Relaxed structures: R-3m PdCoO2(0001) on P63/mcm Sc5Si3(10-10)

20 cells of PdCoO2(0001) on 3 of Sc5Si3(10-10), with [01-10] along [1-213]; the film is strained by +2.2% and −2.0% in the plane and +0.2% along its normal. The learned potential PET-MAD placed the film on the substrate, for up to three pairs of terminations. DFT then relaxed up to 6 Å on each side of the interface, with the rest of the substrate held and the rest of the film rigid, and the same atoms of each slab alone.

The interface (40 Co, 80 O, 40 Pd, 60 Sc and 36 Si atoms), relaxed in r2SCAN+rVV10:
256
Lattice="5.8256 7.8823 0 -11.6513 7.8823 0 0 0 38.4" pbc="T T F"
Sc -7.286 6.184 7.501
Sc -1.46 6.184 7.501
Sc 4.365 6.184 7.501
Sc -10.192 9.587 7.506
Sc -4.367 9.587 7.506
Sc 1.459 9.587 7.506
Si -10.202 6.909 7.608
Si -4.376 6.909 7.608
Si 1.449 6.909 7.608
Si -7.279 8.856 7.611
Si -1.453 8.856 7.611
Si 4.372 8.856 7.611
Sc -1.456 2.974 9.224
Sc -4.367 4.911 9.224
Sc 1.458 4.911 9.224
Sc -7.281 10.856 9.224
Sc -1.456 10.856 9.224
Sc -4.367 12.793 9.224
Sc -11.65 7.881 9.819
Sc -8.738 7.886 9.815
Sc -5.824 7.881 9.819
Sc -2.912 7.886 9.815
Sc 0.001 7.881 9.819
Sc 2.914 7.886 9.815
Si -7.281 5.477 10.147
Si -1.455 5.477 10.147
Si -7.281 13.359 10.147
Si 1.457 2.407 10.154
Si -4.368 10.289 10.154
Si 1.457 10.289 10.154
Si -1.454 1.555 11.678
Si -4.364 6.327 11.675
Si 1.461 6.327 11.675
Si -7.28 9.438 11.678
Si -1.454 9.438 11.678
Si -4.364 14.209 11.675
Sc -5.824 3.943 12.066
Sc -2.911 3.94 12.066
Sc 0.002 3.943 12.066
Sc -8.737 11.822 12.066
Sc -5.824 11.825 12.066
Sc -2.911 11.823 12.066
Sc -7.282 6.93 12.685
Sc -1.456 6.93 12.685
Sc 4.369 6.93 12.685
Sc -10.195 8.834 12.685
Sc -4.369 8.834 12.685
Sc 1.456 8.834 12.685
Sc -1.456 1.904 14.334
Si -4.369 3.111 14.334
Si 1.456 3.111 14.334
Si -1.456 4.772 14.334
Sc -4.369 5.978 14.334
Sc 1.456 5.978 14.334
Sc -7.282 9.786 14.334
Sc -1.456 9.786 14.334
Si -4.369 10.993 14.334
Si -7.282 12.654 14.334
Si -1.456 12.654 14.334
Sc -4.369 13.861 14.334
Sc -4.293 8.737 15.925
Sc -7.402 7.007 15.955
Sc -1.376 6.978 15.968
Sc 4.31 6.968 16.024
Sc -10.289 8.794 15.993
Sc 1.479 8.86 16.007
Sc -5.785 11.446 16.513
Sc -2.925 11.799 16.534
Sc 0.025 4.058 16.57
Sc 2.966 4.061 16.599
Sc -5.871 4.285 16.571
Sc -2.939 3.797 16.66
Si 1.468 6.37 17.018
Si -1.287 1.677 17.063
Si -4.016 6.331 17.178
Si -7.604 9.438 17.166
Si -1.294 9.467 17.177
Si -4.522 14.151 17.175
Si -6.679 13.225 18.081
Si 1.581 2.392 18.186
Si -1.672 5.589 18.227
Si 0.797 10.331 18.168
Si -7.503 5.607 18.298
Si -4.261 10.122 18.267
Sc -5.855 7.888 18.786
Sc 0.154 7.674 19.153
Sc 5.555 7.874 19.172
Sc -8.878 8.034 19.295
Sc -2.862 7.869 19.375
Sc -4.532 4.914 19.533
Sc 2.854 5.94 19.475
O 3.584 7.76 19.453
Sc -1.705 10.973 19.482
Sc -4.353 12.597 19.508
Sc 2.862 9.59 19.55
Sc -7.187 10.956 19.578
Sc -0.376 3.62 19.726
O -1.422 2.184 20.885
O -3.515 6.492 20.901
O -0.917 7.709 20.928
O -5.832 8.081 20.863
O -10.805 8.405 20.909
O -8.147 9.619 20.875
O -5.556 10.959 20.932
O -7.919 12.445 20.944
O -3.744 3.7 21.003
O -6.013 5.287 21.013
O 1.427 6.153 20.957
O -8.476 6.926 21
O 1.713 8.836 21.036
O -3.099 9.278 20.957
O -2.903 12.007 20.971
O -5.238 13.636 21.036
O 1.138 3.385 21.05
O -1.134 4.919 21.079
O -0.579 10.449 21.09
Co 0.197 2.029 22.025
Co -1.861 6.386 22.009
Co -6.795 6.789 21.964
Co -4.201 7.976 21.971
Co -9.147 8.356 22.027
Co -6.513 9.54 21.963
Co -3.894 10.727 22
Co -8.872 11.122 22.008
Co -6.242 12.333 22.044
Co -3.592 13.51 22.048
Co -2.131 3.624 22.066
Co 0.479 4.828 22.079
Co -4.456 5.204 22.098
Co 3.136 6.067 22.11
Co 0.749 7.572 22.061
Co 3.415 8.659 22.101
Co -1.563 9.147 22.059
Co 1.06 10.319 22.056
Co -1.246 11.925 22.07
Co -6.003 15.055 22.055
O -5.174 6.695 22.949
O -7.482 8.247 22.927
O -4.886 9.426 22.928
O -7.223 10.986 22.939
O -0.794 0.73 22.983
O -3.124 2.319 22.983
O -0.49 3.483 22.998
O -5.44 3.905 23.011
O 2.116 4.675 22.991
O -2.799 5.091 23
O -7.759 5.518 22.973
O -0.237 6.295 22.995
O -10.087 7.073 22.987
O 2.409 7.448 23.02
O -2.58 7.834 22.953
O 0.078 9.024 23.009
O -9.836 9.812 22.968
O -2.273 10.613 22.986
O -4.588 12.18 22.968
O -6.926 13.786 23.008
Pd -0.784 0.746 24.995
Pd -3.118 2.329 24.991
Pd -0.49 3.499 24.997
Pd -5.443 3.906 25.002
Pd 2.121 4.678 24.991
Pd -2.806 5.088 24.998
Pd -7.763 5.495 24.986
Pd -0.215 6.278 24.997
Pd -5.159 6.676 24.975
Pd -10.087 7.058 24.988
Pd 2.415 7.449 25.008
Pd -2.55 7.843 24.978
Pd -7.479 8.246 24.966
Pd 0.086 9.028 25.002
Pd -4.871 9.424 24.967
Pd -9.823 9.814 24.985
Pd -2.257 10.607 24.989
Pd -7.204 10.992 24.971
Pd -4.576 12.177 24.982
Pd -6.91 13.761 25.004
O -0.781 0.748 26.979
O -3.111 2.324 26.979
O -0.49 3.507 26.979
O -5.441 3.901 26.979
O 2.132 4.689 26.979
O -2.82 5.083 26.979
O -7.772 5.477 26.979
O -0.198 6.265 26.979
O -5.15 6.66 26.979
O -10.102 7.054 26.979
O 2.423 7.448 26.979
O -2.529 7.842 26.979
O -7.48 8.236 26.979
O 0.093 9.024 26.979
O -4.859 9.418 26.979
O -9.811 9.812 26.979
O -2.237 10.601 26.979
O -7.189 10.995 26.979
O -4.568 12.177 26.979
O -6.898 13.754 26.979
Co -1.475 2.207 27.933
Co 1.146 3.389 27.933
Co -3.806 3.783 27.933
Co -1.184 4.966 27.933
Co -6.136 5.36 27.933
Co 1.437 6.148 27.933
Co -3.514 6.542 27.933
Co -8.466 6.936 27.933
Co 4.059 7.33 27.933
Co -0.893 7.724 27.933
Co -5.845 8.119 27.933
Co -10.796 8.513 27.933
Co 1.729 8.907 27.933
Co -3.223 9.301 27.933
Co -8.175 9.695 27.933
Co -0.602 10.483 27.933
Co -5.553 10.877 27.933
Co -2.932 12.06 27.933
Co -7.884 12.454 27.933
Co -5.262 13.636 27.933
O 0.162 2.088 28.871
O -2.168 3.665 28.871
O 0.454 4.847 28.871
O -4.498 5.241 28.871
O 3.075 6.029 28.871
O -1.876 6.424 28.871
O -6.828 6.818 28.871
O 0.745 7.606 28.871
O -4.207 8 28.871
O -9.159 8.394 28.871
O 3.367 8.788 28.871
O -1.585 9.182 28.871
O -6.537 9.576 28.871
O 1.036 10.365 28.871
O -3.916 10.759 28.871
O -8.867 11.153 28.871
O -1.294 11.941 28.871
O -6.246 12.335 28.871
O -3.624 13.518 28.871
O -5.954 15.094 28.871
Pd 0.181 2.092 30.934
Pd -2.149 3.668 30.934
Pd 0.473 4.851 30.934
Pd -4.479 5.245 30.934
Pd 3.094 6.033 30.934
Pd -1.858 6.427 30.934
Pd -6.809 6.821 30.934
Pd 0.764 7.61 30.934
Pd -4.188 8.004 30.934
Pd -9.14 8.398 30.934
Pd 3.386 8.792 30.934
Pd -1.566 9.186 30.934
Pd -6.518 9.58 30.934
Pd 1.055 10.368 30.934
Pd -3.897 10.762 30.934
Pd -8.848 11.157 30.934
Pd -1.275 11.945 30.934
Pd -6.227 12.339 30.934
Pd -3.605 13.521 30.934
Pd -5.936 15.098 30.934

The strained slab of R-3m PdCoO2(0001) alone (40 Co, 80 O and 40 Pd atoms), relaxed in r2SCAN+rVV10:
160
Lattice="5.8256 7.8823 0 -11.6513 7.8823 0 0 0 23.04" pbc="T T F"
O -1.436 2.211 6.61
O 1.185 3.394 6.61
O -3.766 3.788 6.61
O -1.145 4.971 6.609
O -6.097 5.364 6.61
O 1.477 6.153 6.61
O -3.475 6.547 6.61
O -8.427 6.941 6.61
O 4.098 7.336 6.61
O -0.854 7.729 6.61
O -5.806 8.124 6.609
O -10.758 8.517 6.609
O 1.768 8.912 6.609
O -3.184 9.306 6.61
O -8.136 9.7 6.61
O -0.563 10.489 6.609
O -5.514 10.882 6.61
O -2.893 12.065 6.609
O -7.845 12.459 6.609
O -5.223 13.641 6.61
Co 0.206 2.089 7.487
Co -2.124 3.666 7.487
Co 0.497 4.848 7.487
Co -4.455 5.242 7.487
Co 3.119 6.03 7.487
Co -1.833 6.425 7.488
Co -6.785 6.819 7.487
Co 0.788 7.607 7.487
Co -4.164 8.001 7.487
Co -9.116 8.395 7.487
Co 3.409 8.789 7.488
Co -1.542 9.183 7.487
Co -6.494 9.577 7.488
Co 1.079 10.366 7.487
Co -3.872 10.76 7.487
Co -8.824 11.154 7.487
Co -1.251 11.942 7.488
Co -6.203 12.336 7.487
Co -3.581 13.518 7.487
Co -5.911 15.095 7.487
O -0.78 0.789 8.472
O -3.11 2.366 8.472
O -0.488 3.547 8.473
O -5.44 3.942 8.472
O 2.133 4.73 8.472
O -2.819 5.124 8.473
O -7.77 5.519 8.472
O -0.197 6.307 8.472
O -5.149 6.7 8.473
O -10.101 7.095 8.473
O 2.424 7.489 8.473
O -2.528 7.883 8.472
O -7.479 8.277 8.472
O 0.094 9.065 8.473
O -4.857 9.46 8.473
O -9.809 9.854 8.473
O -2.236 10.641 8.473
O -7.188 11.036 8.473
O -4.566 12.218 8.473
O -6.896 13.795 8.473
Pd -0.772 0.782 10.451
Pd -3.103 2.359 10.451
Pd -0.481 3.541 10.451
Pd -5.433 3.935 10.451
Pd 2.14 4.723 10.451
Pd -2.812 5.118 10.451
Pd -7.763 5.512 10.451
Pd -0.19 6.3 10.451
Pd -5.142 6.694 10.451
Pd -10.094 7.088 10.451
Pd 2.432 7.482 10.451
Pd -2.52 7.876 10.451
Pd -7.472 8.27 10.451
Pd 0.101 9.059 10.451
Pd -4.851 9.453 10.451
Pd -9.802 9.847 10.451
Pd -2.229 10.635 10.451
Pd -7.181 11.029 10.451
Pd -4.559 12.212 10.451
Pd -6.889 13.788 10.451
O -0.769 0.778 12.451
O -3.099 2.354 12.451
O -0.478 3.537 12.451
O -5.429 3.931 12.451
O 2.144 4.719 12.451
O -2.808 5.113 12.451
O -7.76 5.507 12.451
O -0.186 6.296 12.451
O -5.138 6.69 12.451
O -10.09 7.084 12.451
O 2.435 7.478 12.451
O -2.517 7.872 12.451
O -7.468 8.266 12.451
O 0.105 9.055 12.451
O -4.847 9.449 12.451
O -9.799 9.843 12.451
O -2.225 10.631 12.451
O -7.177 11.025 12.451
O -4.556 12.207 12.451
O -6.886 13.784 12.451
Co -1.463 2.237 13.405
Co 1.158 3.419 13.405
Co -3.794 3.813 13.405
Co -1.172 4.996 13.405
Co -6.124 5.39 13.405
Co 1.449 6.178 13.405
Co -3.502 6.572 13.405
Co -8.454 6.966 13.405
Co 4.071 7.361 13.405
Co -0.881 7.755 13.405
Co -5.833 8.149 13.405
Co -10.784 8.543 13.405
Co 1.741 8.937 13.405
Co -3.211 9.331 13.405
Co -8.163 9.725 13.405
Co -0.59 10.514 13.405
Co -5.541 10.908 13.405
Co -2.92 12.09 13.405
Co -7.872 12.484 13.405
Co -5.25 13.666 13.405
O 0.174 2.119 14.343
O -2.156 3.695 14.343
O 0.466 4.877 14.343
O -4.486 5.271 14.343
O 3.087 6.06 14.343
O -1.864 6.454 14.343
O -6.816 6.848 14.343
O 0.757 7.636 14.343
O -4.195 8.03 14.343
O -9.147 8.424 14.343
O 3.379 8.819 14.343
O -1.573 9.213 14.343
O -6.525 9.607 14.343
O 1.048 10.395 14.343
O -3.903 10.789 14.343
O -8.855 11.183 14.343
O -1.282 11.972 14.343
O -6.234 12.366 14.343
O -3.612 13.548 14.343
O -5.942 15.124 14.343
Pd 0.193 2.122 16.406
Pd -2.137 3.699 16.406
Pd 0.485 4.881 16.406
Pd -4.467 5.275 16.406
Pd 3.106 6.063 16.406
Pd -1.846 6.457 16.406
Pd -6.797 6.852 16.406
Pd 0.776 7.64 16.406
Pd -4.176 8.034 16.406
Pd -9.128 8.428 16.406
Pd 3.398 8.822 16.406
Pd -1.554 9.216 16.406
Pd -6.506 9.61 16.406
Pd 1.067 10.399 16.406
Pd -3.885 10.793 16.406
Pd -8.836 11.187 16.406
Pd -1.263 11.975 16.406
Pd -6.215 12.369 16.406
Pd -3.593 13.552 16.406
Pd -5.923 15.128 16.406

The interface (40 Co, 80 O, 40 Pd, 60 Sc and 36 Si atoms), relaxed in r2SCAN+rVV10:
256
Lattice="5.8256 7.8823 0 -11.6513 7.8823 0 0 0 38.4" pbc="T T F"
Si 1.465 2.266 7.382
Si -7.272 5.614 7.384
Si -1.446 5.614 7.384
Si -4.36 10.148 7.382
Si 1.465 10.148 7.382
Si -7.272 13.496 7.384
Sc 0 0.005 7.851
Sc -8.739 7.878 7.851
Sc -5.826 7.887 7.851
Sc -2.913 7.878 7.851
Sc 0 7.887 7.851
Sc 2.912 7.878 7.851
Sc -1.463 3.013 8.257
Sc -4.379 4.866 8.252
Sc 1.447 4.866 8.252
Sc -7.289 10.896 8.257
Sc -1.463 10.896 8.257
Sc -4.379 12.748 8.252
Sc 1.455 2.033 10.043
Sc -7.28 5.85 10.044
Sc -1.454 5.85 10.044
Si -10.199 6.99 10.049
Si -4.373 6.99 10.049
Si 1.452 6.99 10.049
Si -7.283 8.772 10.049
Si -1.458 8.772 10.049
Si 4.368 8.772 10.049
Sc -4.37 9.915 10.043
Sc 1.455 9.915 10.043
Sc -7.28 13.732 10.044
Sc -1.458 2.998 11.702
Sc -4.367 4.886 11.703
Sc 1.458 4.886 11.703
Sc -7.284 10.881 11.702
Sc -1.458 10.881 11.702
Sc -4.367 12.768 11.703
Sc 0 0 12.306
Sc -8.739 7.882 12.306
Sc -5.826 7.882 12.306
Sc -2.913 7.882 12.306
Sc 0 7.882 12.306
Sc 2.913 7.882 12.306
Si 1.456 2.386 12.724
Si -7.282 5.497 12.724
Si -1.456 5.497 12.724
Si -4.369 10.268 12.724
Si 1.456 10.268 12.724
Si -7.282 13.379 12.724
Si -1.456 1.555 14.162
Si -4.369 6.327 14.162
Si 1.456 6.327 14.162
Si -7.282 9.438 14.162
Si -1.456 9.438 14.162
Si -4.369 14.209 14.162
Sc -5.828 3.943 14.588
Sc -2.914 3.94 14.617
Sc 0.002 3.939 14.591
Sc -8.737 11.816 14.597
Sc -5.827 11.825 14.576
Sc -2.916 11.831 14.597
Sc -7.273 6.922 15.189
Sc -1.472 6.921 15.181
Sc 4.362 6.924 15.175
Sc -10.201 8.844 15.186
Sc -4.367 8.843 15.172
Sc 1.464 8.843 15.178
Sc -1.435 1.949 16.834
Si -4.412 3.047 16.848
Si 1.443 3.043 16.849
Sc -4.395 5.93 16.833
Sc 1.481 5.932 16.811
Sc -7.264 9.815 16.824
Sc -1.487 9.83 16.808
Si -4.388 10.934 16.832
Si -7.274 12.718 16.833
Si -1.438 12.714 16.847
Sc -4.385 13.836 16.823
Si -1.413 4.832 16.85
Sc -4.36 8.804 18.74
Sc -1.529 6.834 18.814
Sc 4.356 6.958 18.771
Sc 1.516 8.921 18.805
Sc -7.256 6.876 18.86
Sc -10.192 8.883 18.883
Sc -2.914 3.948 18.999
Sc -8.702 11.783 19.046
Sc -2.955 11.853 19.038
Sc 0.086 4.034 19.105
Sc -0.085 11.702 19.101
Sc -5.833 11.842 19.082
Si 1.53 6.301 19.411
Si -7.129 9.544 19.417
Si -1.563 9.454 19.411
Si -4.455 14.101 19.405
Si -1.544 1.766 19.461
Si -4.32 6.119 19.464
Pd -4.861 9.91 21.015
Pd -6.864 13.733 21.033
Pd -3.22 2.419 21.133
Pd -7.649 5.629 21.074
Pd -0.147 6.447 21.107
Pd 2.497 7.613 21.11
Pd -2.568 8.157 21.102
Pd 0.086 9.285 21.109
Pd -9.929 10.153 21.087
Pd -0.714 0.725 21.242
Pd -2.702 5.484 21.155
Pd -5.211 7.18 21.218
Pd -7.295 11.089 21.246
Pd -4.415 12.554 21.245
Pd -0.804 3.485 21.269
Pd -5.123 4.431 21.275
Pd 2.045 4.92 21.253
Pd -10.028 7.363 21.297
Pd -7.585 8.401 21.278
Pd -2.085 10.846 21.25
O -0.758 0.958 23.345
O -3.119 2.551 23.304
O -0.477 3.746 23.342
O -5.433 4.129 23.341
O 2.151 4.902 23.344
O -2.792 5.32 23.311
O -7.754 5.718 23.323
O -0.205 6.497 23.291
O -5.148 6.914 23.332
O 2.446 7.683 23.29
O -2.529 8.075 23.282
O 0.118 9.258 23.293
O -4.848 9.656 23.291
O -9.81 10.037 23.323
O -2.228 10.852 23.339
O -7.19 11.232 23.34
O -4.543 12.404 23.339
O -6.886 13.977 23.3
O -10.079 7.3 23.373
O -7.481 8.454 23.363
Co -1.47 2.436 24.281
Co 1.158 3.618 24.292
Co -3.788 4.011 24.28
Co -1.17 5.204 24.281
Co -6.125 5.595 24.286
Co 1.447 6.383 24.264
Co -3.494 6.781 24.268
Co -8.446 7.161 24.312
Co 4.071 7.551 24.276
Co -0.882 7.956 24.252
Co -5.824 8.357 24.288
Co -10.782 8.745 24.306
Co 1.741 9.131 24.265
Co -3.217 9.531 24.264
Co -8.174 9.925 24.294
Co -0.583 10.711 24.279
Co -5.537 11.105 24.279
Co -2.915 12.292 24.295
Co -7.869 12.685 24.289
Co -5.258 13.864 24.288
O 0.163 2.323 25.247
O -2.154 3.895 25.238
O 0.469 5.089 25.239
O -4.475 5.476 25.238
O 3.077 6.263 25.236
O -1.864 6.665 25.231
O 0.75 7.834 25.225
O -4.188 8.235 25.233
O 3.374 9.012 25.235
O -1.572 9.408 25.23
O -6.525 9.814 25.243
O 1.053 10.588 25.237
O -3.903 10.981 25.24
O -8.858 11.382 25.248
O -1.274 12.17 25.245
O -6.233 12.565 25.241
O -5.95 15.316 25.249
O -6.804 7.05 25.251
O -9.145 8.627 25.257
O -3.617 13.742 25.252
Pd 0.179 2.315 27.233
Pd -2.151 3.891 27.233
Pd 0.47 5.074 27.233
Pd -4.482 5.468 27.233
Pd 3.092 6.256 27.233
Pd -1.86 6.65 27.233
Pd -6.812 7.044 27.233
Pd 0.761 7.832 27.233
Pd -4.191 8.227 27.233
Pd -9.142 8.621 27.233
Pd 3.383 9.015 27.233
Pd -1.569 9.409 27.233
Pd -6.521 9.803 27.233
Pd 1.053 10.591 27.233
Pd -3.899 10.985 27.233
Pd -8.851 11.379 27.233
Pd -1.278 12.168 27.233
Pd -6.229 12.562 27.233
Pd -3.608 13.744 27.233
Pd -5.938 15.321 27.233
O 0.183 2.311 29.198
O -2.147 3.888 29.198
O 0.475 5.07 29.198
O -4.477 5.464 29.198
O 3.096 6.253 29.198
O -1.856 6.647 29.198
O -6.807 7.041 29.198
O 0.766 7.829 29.198
O -4.186 8.223 29.198
O -9.138 8.617 29.198
O 3.388 9.011 29.198
O -1.564 9.405 29.198
O -6.516 9.8 29.198
O 1.057 10.588 29.198
O -3.895 10.982 29.198
O -8.846 11.376 29.198
O -1.273 12.164 29.198
O -6.225 12.558 29.198
O -3.603 13.741 29.198
O -5.934 15.317 29.198
Co -0.802 1.012 30.183
Co -3.132 2.589 30.183
Co -0.511 3.771 30.183
Co -5.462 4.165 30.183
Co 2.111 4.954 30.183
Co -2.841 5.348 30.183
Co -7.793 5.742 30.183
Co -0.219 6.53 30.183
Co -5.171 6.924 30.183
Co -10.123 7.318 30.183
Co 2.402 7.712 30.183
Co -2.55 8.106 30.183
Co -7.501 8.501 30.183
Co 0.072 9.289 30.183
Co -4.88 9.683 30.183
Co -9.832 10.077 30.183
Co -2.258 10.865 30.183
Co -7.21 11.259 30.183
Co -4.589 12.442 30.183
Co -6.919 14.018 30.183
O -1.49 2.468 31.049
O 1.132 3.65 31.049
O -3.82 4.044 31.049
O -1.198 5.226 31.049
O -6.15 5.62 31.049
O 1.423 6.409 31.049
O -3.529 6.803 31.049
O -8.48 7.197 31.049
O 4.045 7.591 31.049
O -0.907 7.985 31.049
O -5.859 8.379 31.049
O -10.811 8.773 31.049
O 1.715 9.168 31.049
O -3.237 9.562 31.049
O -8.189 9.956 31.049
O -0.616 10.744 31.049
O -5.568 11.138 31.049
O -2.946 12.32 31.049
O -7.898 12.715 31.049
O -5.276 13.897 31.049

The strained slab of R-3m PdCoO2(0001) alone (40 Co, 80 O and 40 Pd atoms), relaxed in r2SCAN+rVV10:
160
Lattice="5.8256 7.8823 0 -11.6513 7.8823 0 0 0 23.04" pbc="T T F"
Pd -0.794 0.999 6.63
Pd -3.124 2.575 6.63
Pd -0.502 3.758 6.63
Pd -5.454 4.152 6.63
Pd 2.119 4.94 6.63
Pd -2.832 5.334 6.63
Pd -7.784 5.728 6.63
Pd -0.211 6.517 6.63
Pd -5.163 6.911 6.63
Pd -10.115 7.305 6.63
Pd 2.41 7.699 6.63
Pd -2.541 8.093 6.63
Pd -7.493 8.487 6.63
Pd 0.08 9.276 6.63
Pd -4.872 9.669 6.63
Pd -9.823 10.064 6.63
Pd -2.25 10.852 6.63
Pd -7.202 11.246 6.63
Pd -4.58 12.428 6.63
Pd -6.911 14.005 6.63
O -0.776 0.979 8.67
O -3.106 2.556 8.67
O -0.485 3.737 8.67
O -5.436 4.132 8.67
O 2.137 4.92 8.67
O -2.815 5.314 8.67
O -7.767 5.708 8.67
O -0.193 6.497 8.67
O -5.146 6.89 8.67
O -10.097 7.285 8.67
O 2.428 7.678 8.67
O -2.524 8.073 8.67
O -7.476 8.467 8.67
O 0.098 9.255 8.67
O -4.854 9.65 8.67
O -9.806 10.043 8.671
O -2.232 10.831 8.67
O -7.184 11.226 8.67
O -4.563 12.408 8.67
O -6.893 13.984 8.67
Co -1.469 2.437 9.627
Co 1.153 3.619 9.627
Co -3.799 4.013 9.627
Co -1.178 5.195 9.627
Co -6.13 5.589 9.627
Co 1.444 6.378 9.627
Co -3.508 6.772 9.627
Co -8.46 7.166 9.627
Co 4.066 7.56 9.627
Co -0.887 7.954 9.627
Co -5.838 8.348 9.627
Co -10.79 8.742 9.627
Co 1.735 9.136 9.627
Co -3.217 9.531 9.627
Co -8.168 9.925 9.627
Co -0.595 10.713 9.627
Co -5.547 11.107 9.627
Co -2.925 12.29 9.627
Co -7.878 12.684 9.627
Co -5.256 13.866 9.627
O 0.168 2.318 10.589
O -2.162 3.894 10.589
O 0.459 5.076 10.589
O -4.492 5.471 10.589
O 3.081 6.259 10.589
O -1.871 6.653 10.589
O -6.822 7.048 10.589
O 0.751 7.836 10.589
O -4.201 8.229 10.589
O -9.153 8.624 10.589
O 3.372 9.018 10.589
O -1.579 9.412 10.589
O -6.531 9.806 10.589
O 1.042 10.594 10.589
O -3.909 10.989 10.589
O -8.861 11.382 10.589
O -1.288 12.17 10.589
O -6.24 12.565 10.589
O -3.619 13.747 10.589
O -5.949 15.323 10.589
Pd 0.172 2.315 12.59
Pd -2.158 3.891 12.59
Pd 0.463 5.074 12.59
Pd -4.488 5.468 12.59
Pd 3.085 6.256 12.59
Pd -1.867 6.65 12.59
Pd -6.819 7.044 12.59
Pd 0.755 7.832 12.59
Pd -4.197 8.226 12.59
Pd -9.149 8.62 12.59
Pd 3.376 9.015 12.59
Pd -1.576 9.409 12.59
Pd -6.527 9.803 12.59
Pd 1.046 10.591 12.59
Pd -3.906 10.985 12.59
Pd -8.858 11.379 12.59
Pd -1.284 12.168 12.59
Pd -6.236 12.562 12.59
Pd -3.614 13.744 12.59
Pd -5.945 15.321 12.59
O 0.177 2.311 14.554
O -2.154 3.888 14.554
O 0.468 5.07 14.554
O -4.484 5.464 14.554
O 3.09 6.252 14.554
O -1.862 6.647 14.554
O -6.814 7.041 14.554
O 0.759 7.829 14.554
O -4.192 8.223 14.554
O -9.144 8.617 14.554
O 3.381 9.011 14.554
O -1.571 9.405 14.554
O -6.523 9.799 14.554
O 1.051 10.588 14.554
O -3.901 10.982 14.554
O -8.853 11.376 14.554
O -1.28 12.164 14.554
O -6.231 12.558 14.554
O -3.61 13.741 14.554
O -5.94 15.317 14.554
Co -0.808 1.012 15.539
Co -3.139 2.589 15.539
Co -0.517 3.771 15.539
Co -5.469 4.165 15.539
Co 2.104 4.953 15.539
Co -2.847 5.348 15.539
Co -7.799 5.742 15.539
Co -0.226 6.53 15.539
Co -5.178 6.924 15.539
Co -10.13 7.318 15.539
Co 2.396 7.712 15.539
Co -2.556 8.106 15.539
Co -7.508 8.501 15.539
Co 0.065 9.289 15.539
Co -4.886 9.683 15.539
Co -9.838 10.077 15.539
Co -2.265 10.865 15.539
Co -7.217 11.259 15.539
Co -4.595 12.442 15.539
Co -6.925 14.018 15.539
O -1.496 2.467 16.405
O 1.125 3.65 16.405
O -3.827 4.044 16.405
O -1.205 5.226 16.405
O -6.157 5.62 16.405
O 1.417 6.409 16.405
O -3.535 6.803 16.405
O -8.487 7.197 16.405
O 4.038 7.591 16.405
O -0.914 7.985 16.405
O -5.865 8.379 16.405
O -10.817 8.773 16.405
O 1.708 9.167 16.405
O -3.244 9.562 16.405
O -8.196 9.956 16.405
O -0.622 10.744 16.405
O -5.574 11.138 16.405
O -2.953 12.32 16.405
O -7.904 12.714 16.405
O -5.283 13.897 16.405
